Relaxed structures: Fd-3m C(110) on F-43m ScAuSn(110)

3 cells of C(110) on 1 of ScAuSn(110), with [1-1-2] along [1-10]; the film is strained by +4.6% and +4.6% in the plane and −0.7% along its normal. The learned potential PET-MAD placed the film on the substrate, for up to three pairs of terminations. DFT then relaxed up to 6 Å on each side of the interface, with the rest of the substrate held and the rest of the film rigid, and the same atoms of each slab alone.

The interface (Au10C66H6Sc10Sn10), relaxed in r2SCAN+rVV10:
102
Lattice="4.5607 0 0 0 6.4499 0 0 0 50.4" pbc="T T F"
Sn 2.275 0.13 7.209
Sc 2.279 3.28 7.54
Au 4.56 4.958 7.489
Sc 0.002 0.005 9.705
Au 2.281 1.576 9.732
Sn 4.559 3.204 9.717
Sn 2.28 0 12.004
Sc 2.28 3.225 12.004
Au 0 4.837 12.004
Sc 0 0 14.284
Au 2.28 1.613 14.284
Sn 0 3.225 14.284
Sn 2.28 0 16.564
Sc 2.28 3.225 16.564
Au 0 4.837 16.564
Sc 0 0 18.845
Au 2.28 1.613 18.845
Sn 0 3.225 18.845
Sn 2.28 0 21.125
Sc 2.28 3.225 21.125
Au 0 4.837 21.125
Sc 0 0 23.405
Au 2.28 1.613 23.405
Sn 0 3.225 23.405
Sn 2.33 0.012 25.648
Sc 2.291 3.24 25.65
Au 0.036 4.846 25.716
Au 2.738 1.496 27.829
Sn 3.903 3.836 28.229
Sc 0.613 6.391 28.292
C 3.654 0.877 29.794
C 0.548 1.496 29.845
C 0.623 3.039 29.829
C 2.066 5.218 29.813
C 3.544 5.742 29.849
C 2.019 3.689 29.879
C 1.332 0.919 31.042
C 2.841 1.452 31.026
C 2.865 3.061 31.019
C 4.37 3.612 31.068
C 4.359 5.209 31.058
C 1.3 5.764 31.057
C 3.607 0.92 32.298
C 0.568 1.459 32.305
C 0.564 3.067 32.312
C 2.078 3.608 32.301
C 2.072 5.221 32.306
C 3.594 5.756 32.309
C 1.318 0.923 33.559
C 2.842 1.458 33.559
C 2.838 3.073 33.559
C 4.363 3.608 33.559
C 4.358 5.223 33.559
C 1.322 5.757 33.559
C 3.598 0.923 34.808
C 0.562 1.458 34.808
C 0.558 3.073 34.808
C 2.082 3.608 34.808
C 2.078 5.223 34.808
C 3.603 5.757 34.808
C 1.318 0.923 36.057
C 2.842 1.458 36.057
C 2.838 3.073 36.057
C 4.363 3.608 36.057
C 4.358 5.223 36.057
C 1.322 5.757 36.057
C 3.598 0.923 37.306
C 0.562 1.458 37.306
C 0.558 3.073 37.306
C 2.082 3.608 37.306
C 2.078 5.223 37.306
C 3.603 5.757 37.306
C 1.318 0.923 38.555
C 2.842 1.458 38.555
C 2.838 3.073 38.555
C 4.363 3.608 38.555
C 4.358 5.223 38.555
C 1.322 5.757 38.555
C 3.598 0.923 39.803
C 0.563 1.457 39.804
C 0.557 3.073 39.803
C 2.083 3.607 39.804
C 2.077 5.223 39.803
C 3.603 5.757 39.804
C 1.324 0.919 41.056
C 2.837 1.461 41.056
C 2.844 3.069 41.056
C 4.357 3.611 41.056
C 4.364 5.219 41.056
C 1.317 5.761 41.056
C 3.626 0.903 42.262
C 0.536 1.476 42.263
C 0.586 3.053 42.262
C 2.056 3.626 42.263
C 2.106 5.203 42.262
C 3.576 5.776 42.263
H 1.006 1.143 43.193
H 3.155 1.237 43.192
H 2.527 3.293 43.193
H 0.115 3.387 43.192
H 4.047 5.443 43.193
H 1.635 5.537 43.192

The strained slab of Fd-3m C(110) alone (C66H6), relaxed in r2SCAN+rVV10:
72
Lattice="4.5607 0 0 0 6.4499 0 0 0 26.88" pbc="T T F"
C 3.707 0.909 6.842
C 0.451 1.599 6.842
C 0.667 3.059 6.841
C 1.971 3.75 6.841
C 2.186 5.21 6.842
C 3.491 5.899 6.841
C 1.351 0.963 7.85
C 2.871 3.113 7.848
C 4.391 5.262 7.849
C 2.808 1.545 7.852
C 4.329 3.694 7.851
C 1.288 5.844 7.853
C 3.605 0.988 9.154
C 0.563 1.527 9.155
C 0.565 3.139 9.154
C 2.084 3.676 9.154
C 2.086 5.287 9.155
C 3.604 5.826 9.154
C 1.323 0.991 10.401
C 2.848 1.525 10.402
C 2.843 3.141 10.401
C 4.368 3.675 10.402
C 4.363 5.29 10.401
C 1.327 5.825 10.402
C 3.603 0.991 11.65
C 0.567 1.525 11.65
C 0.563 3.141 11.65
C 2.087 3.675 11.65
C 2.083 5.29 11.65
C 3.608 5.825 11.65
C 1.323 0.991 12.899
C 2.848 1.525 12.899
C 2.843 3.141 12.899
C 4.368 3.675 12.899
C 4.363 5.29 12.899
C 1.327 5.825 12.899
C 3.603 0.991 14.148
C 0.567 1.525 14.148
C 0.563 3.141 14.148
C 2.087 3.675 14.148
C 2.083 5.29 14.148
C 3.608 5.825 14.148
C 1.323 0.991 15.397
C 2.848 1.525 15.397
C 2.843 3.141 15.397
C 4.368 3.675 15.397
C 4.363 5.29 15.397
C 1.327 5.825 15.397
C 3.603 0.991 16.645
C 0.568 1.525 16.646
C 0.562 3.141 16.645
C 2.088 3.675 16.646
C 2.082 5.291 16.645
C 3.608 5.825 16.646
C 1.329 0.987 17.898
C 2.842 1.529 17.898
C 2.849 3.137 17.898
C 4.362 3.679 17.898
C 4.369 5.287 17.898
C 1.322 5.829 17.898
C 3.631 0.971 19.104
C 0.541 1.544 19.105
C 0.591 3.121 19.104
C 2.061 3.694 19.105
C 2.111 5.271 19.104
C 3.581 5.844 19.105
H 1.012 1.211 20.035
H 3.16 1.305 20.034
H 2.532 3.361 20.035
H 0.12 3.455 20.034
H 4.052 5.511 20.035
H 1.64 5.605 20.034
